Relaxed crystal structures

NiSc2O5 (P21/m), relaxed in r2SCAN+U:
{"group": "P2_1/m", "cell": {"a": 3.273, "b": 17.86, "c": 3.387, "beta": 116.84}, "sites": [["Ni", "2e", 0.0158, 0.25, 0.0383], ["Sc", "4f", 0.3381, 0.0794, 0.6742], ["O", "2e", 0.6624, 0.25, 0.4242], ["O", "4f", 0.0128, 0.6479, 0.0289], ["O", "4f", 0.3315, 0.5455, 0.6803]]}

NiSc2O5 (Cmcm), relaxed in r2SCAN+U:
{"group": "Cmcm", "cell": {"a": 3.881, "b": 10.165, "c": 9.698}, "sites": [["Ni", "4c", 0, 0.1769, 0.25], ["Sc", "8f", 0, 0.1417, 0.5696], ["O", "4c", 0, 0.7241, 0.25], ["O", "8f", 0, 0.0502, 0.1188], ["O", "8f", 0, 0.2966, 0.096]]}

NiSc2O5 (P42/mbc), relaxed in r2SCAN+U:
{"group": "P4_2/mbc", "cell": {"a": 7.809, "c": 5.691}, "sites": [["Ni", "4d", 0, 0.5, 0.25], ["Sc", "8h", 0.1283, 0.158, 0], ["O", "4b", 0, 0, 0.25], ["O", "8g", 0.3344, 0.8344, 0.25], ["O", "8h", 0.1023, 0.6219, 0]]}

NiSc2O5 (Pbcn), relaxed in r2SCAN+U:
{"group": "Pbcn", "cell": {"a": 7.518, "b": 8.467, "c": 5.105}, "sites": [["Ni", "4c", 0, 0.0679, 0.25], ["Sc", "8d", 0.1453, 0.3592, 0.0406], ["O", "4c", 0, 0.5343, 0.25], ["O", "8d", 0.1478, 0.0656, 0.9516], ["O", "8d", 0.1212, 0.2321, 0.3979]]}

NiSc2O5 (P-1), relaxed in r2SCAN+U:
{"group": "P-1", "cell": {"a": 5.455, "b": 9.389, "c": 28.478, "alpha": 95.79, "beta": 90.23, "gamma": 90.06}, "sites": [["Ni", "2i", 0.0013, 0.0224, 0.0826], ["Ni", "2i", 0.004, 0.5222, 0.0829], ["Ni", "2i", 0.2469, 0.2272, 0.9169], ["Ni", "2i", 0.247, 0.7267, 0.9158], ["Ni", "2i", 0.2534, 0.2726, 0.0822], ["Ni", "2i", 0.2528, 0.7733, 0.0846], ["Ni", "2i", 0.4959, 0.4776, 0.9169], ["Ni", "2i", 0.4981, 0.9778, 0.9172], ["Sc", "2i", 0.236, 0.8559, 0.244], ["Sc", "2i", 0.2356, 0.869, 0.3484], ["Sc", "2i", 0.2377, 0.3361, 0.8128], ["Sc", "2i", 0.2483, 0.2285, 0.4291], ["Sc", "2i", 0.2481, 0.3083, 0.6758], ["Sc", "2i", 0.2488, 0.5154, 0.261], ["Sc", "2i", 0.2491, 0.555, 0.4057], ["Sc", "2i", 0.2504, 0.1986, 0.3229], ["Sc", "2i", 0.2499, 0.5868, 0.5115], ["Sc", "2i", 0.2496, 0.6495, 0.7559], ["Sc", "2i", 0.2498, 0.9138, 0.4887], ["Sc", "2i", 0.2504, 0.9772, 0.746], ["Sc", "2i", 0.2513, 0.1696, 0.1873], ["Sc", "2i", 0.2512, 0.6311, 0.6519], ["Sc", "2i", 0.2527, 0.2711, 0.57], ["Sc", "2i", 0.2533, 0.944, 0.5944], ["O", "2i", 0.0075, 0.3038, 0.8804], ["O", "2i", 0.0082, 0.3465, 0.0482], ["O", "2i", 0.0088, 0.1523, 0.9518], ["O", "2i", 0.0183, 0.1983, 0.1189], ["O", "2i", 0.0459, 0.7873, 0.6228], ["O", "2i", 0.0474, 0.0699, 0.4586], ["O", "2i", 0.051, 0.3643, 0.2966], ["O", "2i", 0.0649, 0.4864, 0.7834], ["O", "2i", 0.079, 0.8324, 0.7843], ["O", "2i", 0.0912, 0.0064, 0.2955], ["O", "2i", 0.0937, 0.1561, 0.787], ["O", "2i", 0.1002, 0.4216, 0.459], ["O", "2i", 0.0998, 0.7086, 0.2964], ["O", "2i", 0.1005, 0.7202, 0.4589], ["O", "2i", 0.1045, 0.4352, 0.6224], ["O", "2i", 0.1075, 0.1386, 0.623], ["O", "2i", 0.2459, 0.5483, 0.8821], ["O", "2i", 0.2474, 0.0494, 0.8827], ["O", "2i", 0.2471, 0.4049, 0.9511], ["O", "2i", 0.2496, 0.9015, 0.9504], ["O", "2i", 0.2508, 0.9526, 0.1177], ["O", "2i", 0.2516, 0.0944, 0.0483], ["O", "2i", 0.2543, 0.4494, 0.1172], ["O", "2i", 0.2537, 0.5982, 0.0501], ["O", "2i", 0.3942, 0.7944, 0.7048], ["O", "2i", 0.399, 0.0617, 0.3757], ["O", "2i", 0.3991, 0.3604, 0.3775], ["O", "2i", 0.3991, 0.7803, 0.5414], ["O", "2i", 0.4007, 0.0775, 0.541], ["O", "2i", 0.4058, 0.3467, 0.2157], ["O", "2i", 0.4074, 0.4969, 0.7028], ["O", "2i", 0.4225, 0.0142, 0.2154], ["O", "2i", 0.4432, 0.6751, 0.2237], ["O", "2i", 0.4488, 0.1462, 0.7077], ["O", "2i", 0.4496, 0.7149, 0.3772], ["O", "2i", 0.454, 0.4291, 0.541], ["O", "2i", 0.4784, 0.3045, 0.8793], ["O", "2i", 0.4897, 0.1969, 0.1192], ["O", "2i", 0.4923, 0.1545, 0.9511], ["O", "2i", 0.4982, 0.3471, 0.0483]]}

NiSc2O5 (C2/m), relaxed in r2SCAN+U:
{"group": "C2/m", "cell": {"a": 5.06, "b": 14.03, "c": 5.405, "beta": 110.12}, "sites": [["Ni", "4g", 0, 0.2054, 0], ["Sc", "2a", 0, 0, 0], ["Sc", "2d", 0, 0.5, 0.5], ["Sc", "4h", 0, 0.1222, 0.5], ["O", "4i", 0.774, 0, 0.2945], ["O", "8j", 0.2229, 0.1048, 0.2457], ["O", "8j", 0.7588, 0.2079, 0.1943]]}

Sc2TiO5 (C2/m), relaxed in r2SCAN+U:
{"group": "C2/m", "cell": {"a": 5.314, "b": 14.47, "c": 5.531, "beta": 112.63}, "sites": [["Ti", "4g", 0, 0.212, 0], ["Sc", "2a", 0, 0, 0], ["Sc", "2d", 0, 0.5, 0.5], ["Sc", "4h", 0, 0.1123, 0.5], ["O", "4i", 0.7634, 0, 0.2939], ["O", "8j", 0.2119, 0.1004, 0.2523], ["O", "8j", 0.7757, 0.2072, 0.2058]]}

NiSc2O5 (C2/c), relaxed in r2SCAN+U:
{"group": "C2/c", "cell": {"a": 10.906, "b": 4.93, "c": 6.966, "beta": 114.41}, "sites": [["Ni", "4a", 0, 0, 0], ["Sc", "8f", 0.1404, 0.4937, 0.2589], ["O", "4e", 0, 0.1674, 0.25], ["O", "8f", 0.077, 0.3193, 0.9628], ["O", "8f", 0.1709, 0.8473, 0.1373]]}

NiSc2O5 (C2/c), relaxed in r2SCAN+U:
{"group": "C2/c", "cell": {"a": 9.158, "b": 8.225, "c": 5.127, "beta": 122.91}, "sites": [["Ni", "4e", 0, 0.0653, 0.25], ["Sc", "8f", 0.1381, 0.3524, 0.1657], ["O", "4e", 0, 0.526, 0.25], ["O", "8f", 0.1471, 0.0715, 0.095], ["O", "8f", 0.1133, 0.234, 0.5199]]}

NiSc2O5 (C2/m), relaxed in r2SCAN+U:
{"group": "C2/m", "cell": {"a": 10.528, "b": 5.484, "c": 7.458, "beta": 127.98}, "sites": [["Ni", "4h", 0, 0.2525, 0.5], ["Sc", "4i", 0.1394, 0, 0.9691], ["Sc", "4i", 0.1694, 0.5, 0.2465], ["O", "4g", 0, 0.2525, 0], ["O", "8j", 0.3082, 0.2596, 0.2079], ["O", "4i", 0.4211, 0, 0.5747], ["O", "4i", 0.4214, 0.5, 0.5791]]}

NiSc2O5 (C2/m), relaxed in r2SCAN+U:
{"group": "C2/m", "cell": {"a": 10.558, "b": 5.47, "c": 5.995, "beta": 96.77}, "sites": [["Ni", "4f", 0.25, 0.25, 0.5], ["Sc", "4i", 0.8453, 0, 0.9626], ["Sc", "4i", 0.9487, 0.5, 0.2338], ["O", "4g", 0, 0.2537, 0], ["O", "8j", 0.7951, 0.2536, 0.2075], ["O", "4i", 0.8628, 0, 0.5964], ["O", "4i", 0.8719, 0.5, 0.5607]]}

ZnO2 (Pa-3), relaxed in r2SCAN+U:
{"group": "Pa-3", "cell": {"a": 4.873}, "sites": [["Zn", "4a", 0, 0, 0], ["O", "8c", 0.4122, 0.4122, 0.4122]]}

NiSc2O5 (C2/c), relaxed in r2SCAN+U:
{"group": "C2/c", "cell": {"a": 12.1, "b": 5.214, "c": 5.427, "beta": 93.55}, "sites": [["Ni", "4c", 0.25, 0.25, 0], ["Sc", "8f", 0.0701, 0.7435, 0.0391], ["O", "4e", 0, 0.0495, 0.25], ["O", "8f", 0.0952, 0.3782, 0.9115], ["O", "8f", 0.2272, 0.8435, 0.9031]]}

NiSc2O5 (P-1), relaxed in r2SCAN+U:
{"group": "P-1", "cell": {"a": 5.927, "b": 5.404, "c": 13.055, "alpha": 84.06, "beta": 75.47, "gamma": 62.83}, "sites": [["Ni", "2i", 0.6089, 0.5933, 0.4067], ["Ni", "2i", 0.6121, 0.0925, 0.4067], ["Sc", "2i", 0.4879, 0.467, 0.1621], ["Sc", "2i", 0.8505, 0.7758, 0.1923], ["Sc", "2i", 0.2201, 0.068, 0.2872], ["Sc", "2i", 0.0914, 0.1905, 0.0539], ["O", "2i", 0.1729, 0.8728, 0.1704], ["O", "2i", 0.1747, 0.3677, 0.1706], ["O", "2i", 0.5406, 0.6682, 0.274], ["O", "2i", 0.5421, 0.1542, 0.2758], ["O", "2i", 0.7715, 0.0965, 0.0734], ["O", "2i", 0.7724, 0.594, 0.0728], ["O", "2i", 0.3661, 0.9567, 0.4478], ["O", "2i", 0.3679, 0.4512, 0.4529], ["O", "2i", 0.8478, 0.735, 0.3622], ["O", "2i", 0.8474, 0.2331, 0.3728]]}

NiSc2O5 (P-1), relaxed in r2SCAN+U:
{"group": "P-1", "cell": {"a": 5.234, "b": 5.403, "c": 13.181, "alpha": 78.29, "beta": 83.99, "gamma": 89.06}, "sites": [["Ni", "2i", 0.2459, 0.3727, 0.4971], ["Ni", "2i", 0.253, 0.8691, 0.5036], ["Sc", "2i", 0.1782, 0.1111, 0.2835], ["Sc", "2i", 0.2155, 0.6828, 0.1381], ["Sc", "2i", 0.2849, 0.8173, 0.8623], ["Sc", "2i", 0.3205, 0.3889, 0.7164], ["O", "2i", 0.0471, 0.6071, 0.7967], ["O", "2i", 0.0575, 0.1115, 0.7857], ["O", "2i", 0.0694, 0.0826, 0.5799], ["O", "2i", 0.0726, 0.8854, 1], ["O", "2i", 0.1013, 0.5763, 0.5857], ["O", "2i", 0.3959, 0.1554, 0.4163], ["O", "2i", 0.4285, 0.6153, 0.9999], ["O", "2i", 0.4294, 0.6603, 0.4191], ["O", "2i", 0.4443, 0.9078, 0.2038], ["O", "2i", 0.4488, 0.4021, 0.2152]]}

NiSc2O5 (C2/m), relaxed in HSE06:
{"group": "C2/m", "cell": {"a": 10.501, "b": 5.468, "c": 7.448, "beta": 128.02}, "sites": [["Ni", "4h", 0, 0.2524, 0.5], ["Sc", "4i", 0.1397, 0, 0.9692], ["Sc", "4i", 0.1693, 0.5, 0.2465], ["O", "4g", 0, 0.2524, 0], ["O", "8j", 0.3088, 0.26, 0.209], ["O", "4i", 0.4217, 0, 0.574], ["O", "4i", 0.4219, 0.5, 0.5778]]}

NiSc2O5 (P-1), relaxed in HSE06:
{"group": "P-1", "cell": {"a": 5.228, "b": 5.386, "c": 13.169, "alpha": 78.39, "beta": 83.85, "gamma": 89.07}, "sites": [["Ni", "2i", 0.2465, 0.372, 0.4974], ["Ni", "2i", 0.2524, 0.8689, 0.5032], ["Sc", "2i", 0.1763, 0.1122, 0.2835], ["Sc", "2i", 0.2145, 0.6832, 0.138], ["Sc", "2i", 0.2861, 0.8173, 0.8625], ["Sc", "2i", 0.3222, 0.3891, 0.7164], ["O", "2i", 0.0488, 0.6064, 0.797], ["O", "2i", 0.059, 0.1111, 0.7853], ["O", "2i", 0.0714, 0.083, 0.5788], ["O", "2i", 0.0764, 0.89, 1], ["O", "2i", 0.1044, 0.5765, 0.585], ["O", "2i", 0.3929, 0.1545, 0.417], ["O", "2i", 0.4251, 0.611, 1], ["O", "2i", 0.4275, 0.6588, 0.4204], ["O", "2i", 0.4429, 0.9076, 0.2041], ["O", "2i", 0.447, 0.4024, 0.2152]]}
